Relaxed structures from a DFT study of Ir (Fm-3m); under a constant hydrostatic tension of 2 GPa, in shear on (111) along [11-2]

They can include metastable forms, forms that only their symmetry keeps from distorting, and reference structures, such as a clean host or a free molecule. Many lattices were held, and may come from another functional.

The crystal (Ir), relaxed in r2SCAN with the lattice free, under a hydrostatic tension of 2 GPa:
{"group": "Fm-3m", "cell": {"a": 3.85}, "sites": [["Ir", "4a", 0, 0, 0]]}

The crystal (Ir), relaxed in r2SCAN with its shear strain held at 1.4% and its other strains free, under a hydrostatic tension of 2 GPa:
{"group": "C2/m", "cell": {"a": 4.695, "b": 2.726, "c": 2.74, "beta": 125.51}, "sites": [["Ir", "2a", 0, 0, 0]]}

The crystal (Ir), relaxed in r2SCAN with its shear strain held at 3.5% and its other strains free, under a hydrostatic tension of 2 GPa:
{"group": "C2/m", "cell": {"a": 4.669, "b": 2.729, "c": 2.768, "beta": 125.92}, "sites": [["Ir", "2a", 0, 0, 0]]}

The crystal (Ir), relaxed in r2SCAN with its shear strain held at 7% and its other strains free, under a hydrostatic tension of 2 GPa:
{"group": "C2/m", "cell": {"a": 4.637, "b": 2.733, "c": 2.818, "beta": 126.72}, "sites": [["Ir", "2a", 0, 0, 0]]}

The crystal (Ir), relaxed in r2SCAN with its shear strain held at 10.5% and its other strains free, under a hydrostatic tension of 2 GPa:
{"group": "C2/m", "cell": {"a": 4.616, "b": 2.735, "c": 2.872, "beta": 127.64}, "sites": [["Ir", "2a", 0, 0, 0]]}

The crystal (Ir), relaxed in r2SCAN with its shear strain held at 14% and its other strains free, under a hydrostatic tension of 2 GPa:
{"group": "C2/m", "cell": {"a": 4.614, "b": 2.729, "c": 2.933, "beta": 128.65}, "sites": [["Ir", "2a", 0, 0, 0]]}

The crystal (Ir), relaxed in r2SCAN with its shear strain held at 17.5% and its other strains free, under a hydrostatic tension of 2 GPa:
{"group": "C2/m", "cell": {"a": 4.627, "b": 2.716, "c": 2.999, "beta": 129.75}, "sites": [["Ir", "2a", 0, 0, 0]]}

The crystal (Ir), relaxed in r2SCAN with its shear strain held at 12.25% and its other strains free, under a hydrostatic tension of 2 GPa:
{"group": "C2/m", "cell": {"a": 4.614, "b": 2.732, "c": 2.902, "beta": 128.14}, "sites": [["Ir", "2a", 0, 0, 0]]}

The crystal (Ir), relaxed in r2SCAN with its shear strain held at 14.98% and its other strains free, under a hydrostatic tension of 2 GPa:
{"group": "C2/m", "cell": {"a": 4.617, "b": 2.725, "c": 2.951, "beta": 128.96}, "sites": [["Ir", "2a", 0, 0, 0]]}

The crystal (Ir), relaxed in PBEsol with the lattice free, under a hydrostatic tension of 2 GPa:
{"group": "Fm-3m", "cell": {"a": 3.836}, "sites": [["Ir", "4a", 0, 0, 0]]}

The crystal (Ir), relaxed in PBEsol with its shear strain held at 1.4% and its other strains free, under a hydrostatic tension of 2 GPa:
{"group": "C2/m", "cell": {"a": 4.678, "b": 2.716, "c": 2.73, "beta": 125.51}, "sites": [["Ir", "2a", 0, 0, 0]]}

The crystal (Ir), relaxed in PBEsol with its shear strain held at 3.5% and its other strains free, under a hydrostatic tension of 2 GPa:
{"group": "C2/m", "cell": {"a": 4.652, "b": 2.72, "c": 2.757, "beta": 125.92}, "sites": [["Ir", "2a", 0, 0, 0]]}

The crystal (Ir), relaxed in PBEsol with its shear strain held at 7% and its other strains free, under a hydrostatic tension of 2 GPa:
{"group": "C2/m", "cell": {"a": 4.619, "b": 2.725, "c": 2.807, "beta": 126.73}, "sites": [["Ir", "2a", 0, 0, 0]]}

The crystal (Ir), relaxed in PBEsol with its shear strain held at 10.5% and its other strains free, under a hydrostatic tension of 2 GPa:
{"group": "C2/m", "cell": {"a": 4.599, "b": 2.726, "c": 2.861, "beta": 127.64}, "sites": [["Ir", "2a", 0, 0, 0]]}

The crystal (Ir), relaxed in PBEsol with its shear strain held at 14% and its other strains free, under a hydrostatic tension of 2 GPa:
{"group": "C2/m", "cell": {"a": 4.595, "b": 2.721, "c": 2.921, "beta": 128.65}, "sites": [["Ir", "2a", 0, 0, 0]]}

The crystal (Ir), relaxed in PBEsol with its shear strain held at 17.5% and its other strains free, under a hydrostatic tension of 2 GPa:
{"group": "C2/m", "cell": {"a": 4.605, "b": 2.71, "c": 2.986, "beta": 129.73}, "sites": [["Ir", "2a", 0, 0, 0]]}

The crystal (Ir), relaxed in PBEsol with its shear strain held at 21% and its other strains free, under a hydrostatic tension of 2 GPa:
{"group": "C2/m", "cell": {"a": 4.631, "b": 2.69, "c": 3.058, "beta": 130.85}, "sites": [["Ir", "2a", 0, 0, 0]]}

The crystal (Ir), relaxed in PBEsol with its shear strain held at 12.25% and its other strains free, under a hydrostatic tension of 2 GPa:
{"group": "C2/m", "cell": {"a": 4.595, "b": 2.724, "c": 2.89, "beta": 128.14}, "sites": [["Ir", "2a", 0, 0, 0]]}

The crystal (Ir), relaxed in PBEsol with its shear strain held at 15.24% and its other strains free, under a hydrostatic tension of 2 GPa:
{"group": "C2/m", "cell": {"a": 4.597, "b": 2.718, "c": 2.944, "beta": 129.03}, "sites": [["Ir", "2a", 0, 0, 0]]}

The crystal (Ir), relaxed in RPBE with the lattice free, under a hydrostatic tension of 2 GPa:
{"group": "Fm-3m", "cell": {"a": 3.893}, "sites": [["Ir", "4a", 0, 0, 0]]}

The crystal (Ir), relaxed in RPBE with its shear strain held at 1.4% and its other strains free, under a hydrostatic tension of 2 GPa:
{"group": "C2/m", "cell": {"a": 4.748, "b": 2.756, "c": 2.771, "beta": 125.51}, "sites": [["Ir", "2a", 0, 0, 0]]}

The crystal (Ir), relaxed in RPBE with its shear strain held at 3.5% and its other strains free, under a hydrostatic tension of 2 GPa:
{"group": "C2/m", "cell": {"a": 4.721, "b": 2.76, "c": 2.798, "beta": 125.92}, "sites": [["Ir", "2a", 0, 0, 0]]}

The crystal (Ir), relaxed in RPBE with its shear strain held at 7% and its other strains free, under a hydrostatic tension of 2 GPa:
{"group": "C2/m", "cell": {"a": 4.689, "b": 2.764, "c": 2.849, "beta": 126.72}, "sites": [["Ir", "2a", 0, 0, 0]]}

The crystal (Ir), relaxed in RPBE with its shear strain held at 10.5% and its other strains free, under a hydrostatic tension of 2 GPa:
{"group": "C2/m", "cell": {"a": 4.669, "b": 2.765, "c": 2.904, "beta": 127.63}, "sites": [["Ir", "2a", 0, 0, 0]]}

The crystal (Ir), relaxed in RPBE with its shear strain held at 14% and its other strains free, under a hydrostatic tension of 2 GPa:
{"group": "C2/m", "cell": {"a": 4.666, "b": 2.759, "c": 2.966, "beta": 128.65}, "sites": [["Ir", "2a", 0, 0, 0]]}

The crystal (Ir), relaxed in RPBE with its shear strain held at 17.5% and its other strains free, under a hydrostatic tension of 2 GPa:
{"group": "C2/m", "cell": {"a": 4.68, "b": 2.747, "c": 3.034, "beta": 129.74}, "sites": [["Ir", "2a", 0, 0, 0]]}

The crystal (Ir), relaxed in RPBE with its shear strain held at 12.25% and its other strains free, under a hydrostatic tension of 2 GPa:
{"group": "C2/m", "cell": {"a": 4.666, "b": 2.763, "c": 2.935, "beta": 128.13}, "sites": [["Ir", "2a", 0, 0, 0]]}

The crystal (Ir), relaxed in RPBE with its shear strain held at 14.98% and its other strains free, under a hydrostatic tension of 2 GPa:
{"group": "C2/m", "cell": {"a": 4.669, "b": 2.756, "c": 2.985, "beta": 128.95}, "sites": [["Ir", "2a", 0, 0, 0]]}
